Relaxed structures: P21/c BaO2H2(001) on I-42d CuGaSe2(101)

2 cells of BaO2H2(001) on 3 of CuGaSe2(101), with [100] along [11-1]; the film is strained by +1.4% and −1.9% in the plane and +0.5% along its normal. The learned potential PET-MAD placed the film on the substrate, for up to three pairs of terminations. DFT then relaxed up to 6 Å on each side of the interface, with the rest of the substrate held and the rest of the film rigid, and the same atoms of each slab alone.

The interface (32 Ba, 30 Cu, 30 Ga, 64 H, 64 O and 60 Se atoms), relaxed in r2SCAN+rVV10:
280
Lattice="-2.7971 6.1885 0 -13.9858 -6.1885 0 0 0 57.6" pbc="T T F"
Se -15.368 -0.883 7.247
Se -9.774 -0.883 7.247
Se -4.179 -0.883 7.247
Se -12.672 -3.274 8.258
Se -9.874 2.914 8.258
Se -4.28 2.914 8.258
Ga -14.379 0.838 8.436
Ga -8.784 0.838 8.436
Ga -3.19 0.838 8.436
Ga -11.201 -1.532 9.032
Ga -5.606 -1.532 9.032
Ga -2.809 4.657 9.032
Se -12.502 0.423 9.811
Se -6.907 0.423 9.811
Se -1.313 0.423 9.811
Cu -13.873 -3.852 10.252
Cu -11.076 2.336 10.252
Cu -5.482 2.336 10.252
Se -15.382 -2.083 10.949
Se -9.787 -2.083 10.949
Se -6.99 4.105 10.949
Cu -14.018 -0.21 11.565
Cu -8.424 -0.21 11.565
Cu -2.829 -0.21 11.565
Se -12.592 -4.522 12.183
Se -9.795 1.666 12.183
Se -4.201 1.666 12.183
Ga -11.189 -2.662 12.824
Ga -8.392 3.527 12.824
Ga -2.797 3.527 12.824
Se -12.609 -0.798 13.448
Se -7.015 -0.798 13.448
Se -4.217 5.39 13.448
Ga -13.986 -5.124 14.071
Ga -11.189 1.065 14.071
Ga -5.594 1.065 14.071
Se -9.79 -3.251 14.714
Se -6.993 2.938 14.714
Se -1.399 2.938 14.714
Cu -13.986 -1.397 15.319
Cu -8.392 -1.397 15.319
Cu -5.594 4.791 15.319
Se -15.363 0.466 15.943
Se -9.768 0.466 15.943
Se -4.174 0.466 15.943
Cu -11.189 -3.859 16.567
Cu -8.392 2.329 16.567
Cu -2.797 2.329 16.567
Se -12.587 -2.006 17.171
Se -6.993 -2.006 17.171
Se -4.196 4.183 17.171
Ga -11.189 -0.133 17.814
Ga -5.594 -0.133 17.814
Ga -2.797 6.055 17.814
Se -12.609 1.73 18.438
Se -7.014 1.73 18.438
Se -1.42 1.73 18.438
Ga -13.986 -2.595 19.062
Ga -8.392 -2.595 19.062
Ga -5.594 3.593 19.062
Se -15.384 -0.722 19.705
Se -9.79 -0.722 19.705
Se -4.196 -0.722 19.705
Cu -13.986 1.131 20.309
Cu -8.392 1.131 20.309
Cu -2.797 1.131 20.309
Se -12.566 -3.194 20.933
Se -9.768 2.994 20.933
Se -4.174 2.994 20.933
Cu -11.189 -1.331 21.557
Cu -5.594 -1.331 21.557
Cu -2.797 4.858 21.557
Se -12.587 0.523 22.161
Se -6.993 0.523 22.161
Se -1.399 0.523 22.161
Ga -13.986 -3.793 22.804
Ga -11.189 2.396 22.804
Ga -5.594 2.396 22.804
Se -15.406 -1.93 23.428
Se -9.812 -1.93 23.428
Se -7.014 4.259 23.428
Ga -13.986 -0.066 24.052
Ga -8.392 -0.066 24.052
Ga -2.797 -0.066 24.052
Se -12.587 -4.382 24.695
Se -9.79 1.806 24.695
Se -4.196 1.806 24.695
Cu -11.189 -2.529 25.299
Cu -8.392 3.66 25.299
Cu -2.797 3.66 25.299
Se -12.566 -0.665 25.923
Se -6.971 -0.665 25.923
Se -4.174 5.523 25.923
Cu -5.615 1.203 26.527
Cu -13.981 -4.999 26.557
Cu -11.167 1.178 26.566
Se -9.765 -3.128 27.11
Se -7.004 3.056 27.128
Se -1.387 3.059 27.121
Ga -14.008 -1.26 27.787
Ga -8.374 -1.284 27.819
Ga -5.608 4.911 27.77
Se -4.178 0.627 28.338
Se -12.57 -5.534 28.421
Se -9.769 0.603 28.424
Ga -11.132 -3.646 29.021
Ga -2.745 2.487 29.038
Ga -8.287 2.444 29.087
Se -4.162 4.387 29.629
Se -12.633 -1.841 29.714
Se -6.996 -1.922 29.754
Cu -5.896 0.155 29.796
Cu -11.575 0.28 29.86
Cu -0.38 0.373 29.866
Se -9.983 -4.246 30.992
Se -7.122 1.723 31.005
Se -1.758 1.811 31.06
Cu -5.527 3.386 31.229
Cu -13.846 -3.05 31.307
Cu -8.364 -2.654 31.555
H -4.768 4.904 32.948
H -12.162 1.167 33.127
O -5.235 4.065 33.071
O -13.232 -3.056 33.189
Ba -15.117 0.61 33.249
Ba -5.202 -2.249 33.336
O -8.202 -2.122 33.409
H -7.714 -1.27 33.408
H -14.029 -2.526 33.51
H -0.957 1.676 33.498
Ba -11.097 -1.662 33.705
O -6.302 -0.01 33.718
H -6.999 0.67 33.656
O -12.36 0.607 33.887
Ba -4.143 1.567 33.872
O -15.349 -1.698 33.987
O -1.155 0.938 34.088
O -8.459 1.752 34.42
H -1.831 3.763 34.438
H -8.815 0.86 34.59
H -8.932 -1.099 34.935
H -2.001 1.993 35.167
O -9.46 -0.501 35.489
H -12.847 -0.216 35.521
O -2.52 2.711 35.608
H -11.166 -4.139 35.738
Ba -10.915 2.124 35.697
H -6.302 2.89 35.72
H -8.281 2.953 35.735
O -10.694 -3.286 35.755
H -4.159 -1.01 35.849
O -3.599 -0.22 35.763
Ba -3.773 5.194 35.765
O -12.518 -5.511 35.909
H -14.799 -0.141 35.862
O -5.494 -2.295 36.001
O -5.583 2.366 36.094
O -12.757 -0.843 36.251
Ba -13.864 -3.251 36.419
Ba -6.889 -0.059 36.47
Ba -10.553 -1.407 37.752
Ba -3.547 1.691 37.786
O -8.079 -2.245 37.949
O -1.068 0.859 37.938
H -9.395 1.093 38.277
O -11.373 1.156 38.304
H -11.313 2.132 38.316
H -2.402 4.187 38.277
O -4.38 4.25 38.304
H -4.32 5.227 38.316
O -15.432 -1.91 38.424
Ba -13.978 0.501 38.405
O -8.439 1.185 38.424
Ba -6.985 3.595 38.405
H -7.424 -2.528 38.617
H -0.432 0.566 38.617
O -12.352 -3.224 38.653
O -5.359 -0.13 38.653
H -12.57 -2.45 39.227
H -5.577 0.644 39.227
H -15.931 -0.671 39.597
H -8.938 2.423 39.597
H -11.292 -3.681 40.207
H -4.299 -0.587 40.207
O -16.152 0.105 40.166
O -9.159 3.199 40.166
Ba -14.524 -3.619 40.42
O -13.07 -1.219 40.401
Ba -7.531 -0.524 40.42
O -6.077 1.876 40.401
H -10.19 -2.151 40.505
O -10.14 -1.175 40.518
H -12.114 -1.121 40.544
H -3.197 0.944 40.505
O -3.147 1.92 40.518
H -5.122 1.974 40.544
O -10.671 -3.975 40.897
O -3.678 -0.881 40.897
Ba -10.969 1.373 41.099
Ba -3.976 4.467 41.099
Ba -14.606 0.127 42.358
Ba -7.613 3.221 42.358
O -15.634 -2.265 42.594
O -8.641 0.829 42.594
H -7.499 -2.123 42.944
H -0.506 0.971 42.944
O -13.192 -3.837 42.952
H -13.83 -3.111 42.999
O -6.2 -0.743 42.952
H -6.837 -0.017 42.999
O -8.142 -2.852 43.068
Ba -10.94 -2.275 43.069
O -1.149 0.243 43.068
Ba -3.947 0.819 43.069
H -8.815 0.092 43.209
H -1.822 3.186 43.209
O -12.04 0.194 43.276
O -5.047 3.289 43.276
H -12.416 0.908 43.842
H -5.423 4.003 43.842
H -8.761 -1.678 44.266
H -1.769 1.417 44.266
O -9.135 -0.963 44.833
O -2.142 2.131 44.833
H -12.357 -0.859 44.901
H -5.364 2.235 44.901
O -10.244 -4.105 45.042
O -3.251 -1.011 45.042
Ba -10.235 1.503 45.043
Ba -3.243 4.598 45.043
H -14.337 -0.748 45.112
H -7.344 2.346 45.112
O -14.981 -0.028 45.162
H -13.681 1.352 45.167
O -7.988 3.066 45.162
H -6.689 4.447 45.167
O -12.519 -1.585 45.528
O -5.526 1.51 45.528
Ba -13.558 -3.973 45.69
Ba -6.565 -0.879 45.69
Ba -10.177 -2.105 47.057
Ba -3.184 0.989 47.057
O -7.646 -2.905 47.354
O -0.653 0.189 47.354
O -15.073 -2.735 47.568
O -11.034 0.41 47.563
O -8.08 0.359 47.568
H -9.033 0.52 47.635
H -11.296 1.343 47.579
O -4.041 3.505 47.563
H -2.04 3.614 47.635
H -4.303 4.437 47.579
Ba -13.801 -0.311 47.771
Ba -6.808 2.783 47.771
O -12.062 -3.92 47.859
O -5.069 -0.825 47.859
H -9.853 2.717 47.867
H -2.86 5.811 47.867
H -12.264 -3.108 48.387
H -5.271 -0.014 48.387
H -10.905 -4.197 49.25
H -3.912 -1.103 49.25
Ba -14.128 -4.279 49.572
O -12.717 -1.91 49.605
Ba -7.135 -1.185 49.572
O -5.724 1.184 49.605
O -12.932 1.686 49.754
O -5.94 4.78 49.754
H -11.866 -2.026 50.05
O -9.68 -1.637 49.963
O -15.943 -0.547 49.953
H -4.873 1.068 50.05
O -2.687 1.458 49.963
O -8.95 2.547 49.953
H -9.794 -2.604 50.064
H -2.801 0.49 50.064
Ba -10.804 0.646 50.181
Ba -3.811 3.741 50.181
H -15.082 -0.703 50.366
H -8.089 2.391 50.366

The strained slab of P21/c BaO2H2(001) alone (32 Ba, 64 H and 64 O atoms), relaxed in r2SCAN+rVV10:
160
Lattice="-2.7971 6.1885 0 -13.9858 -6.1885 0 0 0 30.72" pbc="T T F"
H -4.634 4.463 6.622
H -12.104 1.48 6.803
Ba -15.22 0.636 7.021
H -14.081 -2.587 7.063
Ba -5.082 -2.235 7.089
O -5.305 3.95 7.09
O -13.274 -3.106 7.237
O -15.965 -1.674 7.207
H -7.936 -1.393 7.238
O -6.192 0 7.242
H -6.958 0.607 7.249
O -12.498 0.755 7.302
H -0.958 1.809 7.285
O -8.471 -2.074 7.671
Ba -11.229 -1.572 7.695
O -1.364 1.035 7.701
Ba -4.131 1.621 7.665
O -8.439 1.692 7.832
H -2.027 3.842 7.905
H -8.846 0.884 8.189
H -9.086 -0.932 8.831
H -2.007 2.145 8.886
H -12.967 -0.056 9.337
O -9.573 -0.261 9.371
Ba -10.888 2.194 9.44
O -2.461 2.848 9.411
H -8.226 2.87 9.43
Ba -3.915 5.203 9.39
H -11.201 -4.174 9.547
H -6.261 2.92 9.488
H -4.217 -1.033 9.634
O -3.709 -0.208 9.584
O -15.396 0.569 9.611
O -10.728 -3.335 9.671
O -5.504 -2.389 9.708
H -14.907 -0.263 9.688
O -12.797 -0.821 9.902
O -5.63 2.316 9.897
Ba -13.871 -3.289 10.212
Ba -6.898 -0.097 10.175
Ba -10.555 -1.376 11.556
Ba -3.55 1.724 11.55
O -8.072 -2.215 11.706
O -1.078 0.894 11.716
H -9.4 1.105 12.039
H -2.407 4.199 12.039
O -11.378 1.168 12.065
H -11.318 2.144 12.077
O -4.385 4.262 12.065
H -4.325 5.239 12.077
O -15.437 -1.897 12.186
Ba -13.983 0.513 12.167
O -8.445 1.197 12.186
Ba -6.99 3.607 12.167
O -12.358 -3.212 12.415
H -7.43 -2.516 12.379
O -5.365 -0.118 12.415
H -0.437 0.578 12.379
H -12.575 -2.438 12.989
H -5.583 0.656 12.989
H -15.936 -0.659 13.359
H -8.943 2.435 13.359
O -16.157 0.117 13.928
O -9.164 3.211 13.928
H -11.297 -3.669 13.969
H -4.304 -0.575 13.969
Ba -14.529 -3.607 14.182
O -13.075 -1.207 14.163
Ba -7.536 -0.512 14.182
O -6.082 1.888 14.163
H -10.195 -2.139 14.267
O -10.145 -1.163 14.28
H -12.12 -1.109 14.306
H -3.203 0.956 14.267
O -3.152 1.932 14.28
H -5.127 1.985 14.306
O -10.676 -3.963 14.659
O -3.683 -0.869 14.659
Ba -10.974 1.385 14.861
Ba -3.981 4.479 14.861
Ba -14.611 0.139 16.119
Ba -7.618 3.233 16.119
O -15.639 -2.253 16.356
O -8.646 0.842 16.356
O -13.198 -3.825 16.714
H -7.504 -2.111 16.706
O -6.205 -0.731 16.714
H -0.511 0.983 16.706
H -13.835 -3.099 16.761
O -8.147 -2.839 16.83
Ba -10.945 -2.263 16.831
H -6.842 -0.005 16.761
O -1.154 0.255 16.83
Ba -3.952 0.831 16.831
H -8.82 0.104 16.971
O -12.045 0.207 17.038
H -1.827 3.198 16.971
O -5.052 3.301 17.038
H -12.421 0.92 17.604
H -5.428 4.015 17.604
H -8.767 -1.666 18.027
H -1.774 1.429 18.027
O -9.14 -0.952 18.595
O -2.147 2.143 18.595
H -12.362 -0.847 18.663
H -5.37 2.247 18.663
O -10.249 -4.093 18.804
O -3.256 -0.999 18.804
Ba -10.241 1.515 18.804
Ba -3.248 4.609 18.804
H -14.342 -0.736 18.874
O -14.986 -0.016 18.924
H -13.687 1.364 18.928
H -7.349 2.358 18.874
O -7.994 3.078 18.924
H -6.694 4.459 18.928
O -12.524 -1.573 19.29
O -5.531 1.522 19.29
Ba -13.563 -3.961 19.452
Ba -6.57 -0.867 19.452
Ba -10.182 -2.093 20.818
Ba -3.189 1.001 20.818
O -7.651 -2.893 21.116
O -0.658 0.201 21.116
O -15.078 -2.723 21.33
O -11.039 0.422 21.325
O -8.085 0.371 21.33
H -11.301 1.355 21.341
O -4.046 3.517 21.325
H -4.308 4.449 21.341
H -9.038 0.532 21.396
H -2.045 3.626 21.396
Ba -13.806 -0.299 21.533
Ba -6.813 2.795 21.533
O -12.067 -3.908 21.621
O -5.074 -0.813 21.621
H -9.858 2.729 21.629
H -2.865 5.823 21.629
H -12.269 -3.096 22.149
H -5.276 -0.002 22.149
H -10.91 -4.185 23.012
H -3.917 -1.091 23.012
Ba -14.133 -4.268 23.334
Ba -7.14 -1.173 23.334
O -12.722 -1.898 23.367
O -5.729 1.196 23.367
O -12.938 1.698 23.516
O -5.945 4.792 23.516
O -9.685 -1.625 23.725
O -15.948 -0.535 23.715
O -2.692 1.47 23.725
O -8.955 2.559 23.715
H -9.799 -2.592 23.826
H -11.871 -2.014 23.812
H -2.806 0.502 23.826
H -4.879 1.08 23.812
Ba -10.809 0.658 23.943
Ba -3.816 3.753 23.943
H -15.087 -0.692 24.128
H -8.094 2.403 24.128

The interface (32 Ba, 30 Cu, 30 Ga, 64 H, 64 O and 60 Se atoms), relaxed in r2SCAN+rVV10:
280
Lattice="-2.7971 6.1885 0 -13.9858 -6.1885 0 0 0 57.6" pbc="T T F"
Se -12.968 1.667 7.017
Se -7.374 1.667 7.017
Se -1.78 1.667 7.017
Cu -14.066 -5.806 7.707
Cu -11.269 0.382 7.707
Cu -5.675 0.382 7.707
Cu -14.308 -3.24 8.302
Cu -8.714 -3.24 8.302
Cu -5.917 2.949 8.302
Se -15.28 -0.962 8.6
Se -9.686 -0.962 8.6
Se -4.092 -0.962 8.6
Ga -13.901 1.01 9.108
Ga -8.307 1.01 9.108
Ga -2.712 1.01 9.108
Se -12.566 -3.348 9.853
Se -9.768 2.841 9.853
Se -4.174 2.84 9.853
Ga -11.184 -1.436 10.45
Ga -5.59 -1.436 10.45
Ga -2.793 4.752 10.45
Se -12.591 0.419 11.088
Se -6.996 0.419 11.088
Se -1.402 0.419 11.088
Cu -13.991 -3.923 11.692
Cu -11.194 2.265 11.692
Cu -5.6 2.265 11.692
Se -15.363 -2.063 12.315
Se -9.768 -2.063 12.315
Se -6.971 4.126 12.315
Cu -13.986 -0.2 12.939
Cu -8.392 -0.199 12.939
Cu -2.797 -0.199 12.939
Se -12.587 -4.535 13.543
Se -9.79 1.654 13.543
Se -4.196 1.654 13.543
Ga -11.189 -2.662 14.187
Ga -8.392 3.527 14.187
Ga -2.797 3.527 14.187
Se -12.609 -0.798 14.81
Se -7.015 -0.798 14.81
Se -4.217 5.39 14.81
Ga -13.986 -5.124 15.434
Ga -11.189 1.065 15.434
Ga -5.594 1.065 15.434
Se -9.79 -3.251 16.077
Se -6.993 2.938 16.077
Se -1.399 2.938 16.077
Cu -13.986 -1.397 16.682
Cu -8.392 -1.397 16.682
Cu -5.594 4.791 16.682
Se -15.363 0.466 17.305
Se -9.768 0.466 17.305
Se -4.174 0.466 17.305
Cu -11.189 -3.859 17.929
Cu -8.392 2.329 17.929
Cu -2.797 2.329 17.929
Se -12.587 -2.006 18.534
Se -6.993 -2.006 18.534
Se -4.196 4.183 18.534
Ga -11.189 -0.133 19.177
Ga -5.594 -0.133 19.177
Ga -2.797 6.055 19.177
Se -12.609 1.73 19.801
Se -7.014 1.73 19.801
Se -1.42 1.73 19.801
Ga -13.986 -2.595 20.424
Ga -8.392 -2.595 20.424
Ga -5.594 3.593 20.424
Se -15.384 -0.722 21.067
Se -9.79 -0.722 21.067
Se -4.196 -0.722 21.067
Cu -13.986 1.131 21.672
Cu -8.392 1.131 21.672
Cu -2.797 1.131 21.672
Se -12.566 -3.194 22.296
Se -9.768 2.994 22.296
Se -4.174 2.994 22.296
Cu -11.189 -1.331 22.919
Cu -5.594 -1.331 22.919
Cu -2.797 4.858 22.919
Se -12.587 0.523 23.524
Se -6.993 0.523 23.524
Se -1.399 0.523 23.524
Ga -13.986 -3.793 24.167
Ga -11.189 2.396 24.167
Ga -5.594 2.396 24.167
Se -15.406 -1.93 24.791
Se -9.812 -1.93 24.791
Se -7.014 4.259 24.791
Ga -13.986 -0.066 25.415
Ga -8.392 -0.066 25.415
Ga -2.797 -0.066 25.415
Se -12.616 -4.41 26.07
Se -9.779 1.803 26.058
Se -4.21 1.794 26.078
Cu -11.226 -2.542 26.662
Cu -8.388 3.665 26.681
Cu -2.825 3.671 26.676
Se -12.602 -0.672 27.281
Se -6.948 -0.639 27.276
Se -4.205 5.545 27.314
Cu -13.92 -5.044 28.012
Cu -11.047 1.048 27.951
Cu -5.539 1.211 28.034
Se -9.665 -3.207 28.33
Se -1.373 3.035 28.491
Se -6.997 3.058 28.539
Ga -8.382 -1.248 29.142
Ga -14.065 -1.159 29.161
Ga -2.845 -1.23 29.205
Ga -11.52 -3.529 29.693
Se -9.8 0.508 29.895
Ga -3.271 2.605 29.861
Se -12.663 -5.566 30.006
Se -4.33 0.521 30.002
Ga -8.4 2.411 30.429
Se -12.499 -1.758 30.858
Se -7.245 -2.133 30.985
Se -4.13 4.438 30.994
O -7.513 2.116 32.01
H -8.103 2.578 32.726
H -9.742 0.467 33.133
H -10.97 -2.651 33.152
Ba -14.041 -3.382 33.392
Ba -6.869 -0.178 33.495
H -15.635 -0.392 33.63
O -14.837 -0.958 33.707
O -11.288 -3.327 33.763
H -2.575 3.955 33.754
O -8.723 3.357 33.888
O -9.689 0.122 34.033
Ba -12.808 0.549 33.968
H -9.576 2.909 33.963
Ba -6.034 3.859 33.958
O -0.438 0.502 34.063
O -4.325 -0.039 34.207
O -2.905 3.179 34.228
H -0.821 -0.312 34.422
H -4.674 0.803 34.558
H -10.626 1.406 35.023
H -3.803 4.144 35.272
H -11.705 -4.109 35.611
O -5.755 1.889 35.633
O -11.171 2.02 35.557
O -4.333 4.843 35.742
H -4.698 -1.052 35.839
H -12.845 -1.896 35.935
Ba -9.754 -1.864 35.862
H -6.109 1.034 35.929
Ba -2.453 1.234 35.892
H -13.559 -4.086 36.001
O -12.313 -1.084 35.996
O -7.345 -0.471 36.04
O -14.159 -3.324 36.062
H -6.661 -1.163 36.09
O -11.633 -4.817 36.265
O -4.748 -1.745 36.522
Ba -15.6 -1.062 36.499
Ba -8.618 2.047 36.584
Ba -12.257 0.804 37.886
Ba -5.288 3.856 37.928
O -9.798 -0.045 38.09
O -2.778 3.037 38.06
O -10.303 -2.857 38.441
H -8.325 -2.92 38.414
O -3.31 0.238 38.441
H -1.332 0.175 38.414
Ba -12.908 -3.512 38.542
H -10.243 -1.88 38.453
Ba -5.915 -0.418 38.542
H -3.25 1.214 38.453
O -7.37 -2.828 38.561
O -0.377 0.266 38.561
O -14.08 -1.048 38.79
H -9.152 -0.353 38.754
O -7.087 2.046 38.79
H -2.159 2.742 38.754
H -14.297 -0.275 39.364
H -7.305 2.82 39.364
H -7.868 -1.589 39.734
H -0.875 1.505 39.734
H -13.019 -1.505 40.344
O -8.089 -0.813 40.303
H -6.026 1.589 40.344
O -1.096 2.281 40.303
O -12 -5.231 40.538
O -5.007 -2.137 40.538
H -11.918 0.025 40.642
Ba -9.258 1.651 40.557
H -4.925 3.119 40.642
Ba -2.265 4.745 40.557
O -11.867 1.001 40.655
H -13.842 1.055 40.681
H -6.849 4.149 40.681
O -4.874 4.095 40.655
O -12.399 -1.8 41.034
O -5.406 1.295 41.034
Ba -9.899 -2.639 41.236
Ba -2.906 0.455 41.236
Ba -13.536 -3.886 42.495
Ba -6.543 -0.792 42.495
O -7.571 -3.183 42.731
O -0.578 -0.089 42.731
O -14.92 -1.661 43.089
H -15.557 -0.935 43.136
H -9.226 0.053 43.081
O -7.927 1.433 43.089
H -8.564 2.159 43.136
H -2.233 3.147 43.081
O -9.87 -0.676 43.205
Ba -12.668 -0.099 43.206
O -2.877 2.418 43.205
Ba -5.675 2.995 43.206
H -10.542 2.267 43.346
H -3.549 5.362 43.346
O -10.97 -3.818 43.413
O -3.977 -0.724 43.413
H -11.346 -3.104 43.979
H -4.353 -0.01 43.979
H -10.489 0.498 44.403
H -3.496 3.592 44.403
H -11.288 -4.872 45.038
H -4.295 -1.778 45.038
O -10.862 1.212 44.97
O -3.869 4.306 44.97
H -13.267 -4.761 45.249
Ba -9.166 -2.51 45.18
O -11.971 -1.93 45.179
H -6.274 -1.667 45.249
Ba -2.173 0.585 45.18
O -4.978 1.165 45.179
O -13.912 -4.041 45.299
H -12.612 -2.66 45.303
O -6.919 -0.947 45.299
H -5.619 0.434 45.303
O -14.247 0.591 45.665
O -7.254 3.685 45.665
Ba -15.285 -1.798 45.827
Ba -8.293 1.297 45.827
Ba -11.904 0.071 47.194
Ba -4.911 3.165 47.194
O -9.373 -0.729 47.491
O -2.38 2.365 47.491
O -9.964 -3.602 47.7
H -10.226 -2.67 47.716
O -2.971 -0.508 47.7
H -3.233 0.425 47.716
O -9.807 2.535 47.705
O -2.814 5.63 47.705
H -7.963 -3.493 47.771
H -0.97 -0.399 47.771
Ba -12.731 -4.324 47.908
Ba -5.738 -1.23 47.908
O -13.79 -1.744 47.996
H -8.783 -1.296 48.004
O -6.797 1.35 47.996
H -1.79 1.798 48.004
H -13.991 -0.932 48.524
H -6.998 2.162 48.524
H -12.632 -2.021 49.387
H -5.639 1.073 49.387
O -14.444 0.266 49.742
Ba -8.862 0.99 49.709
O -7.452 3.36 49.742
Ba -1.87 4.085 49.709
O -11.863 -2.327 49.891
O -4.87 0.767 49.891
O -7.88 -1.465 50.09
O -11.407 0.539 50.1
O -0.887 1.629 50.09
O -4.414 3.633 50.1
H -11.521 -0.428 50.201
H -13.594 0.15 50.187
H -4.528 2.666 50.201
H -6.601 3.244 50.187
Ba -9.734 -3.366 50.318
Ba -2.741 -0.272 50.318
H -14.012 -4.716 50.503
H -7.019 -1.622 50.503
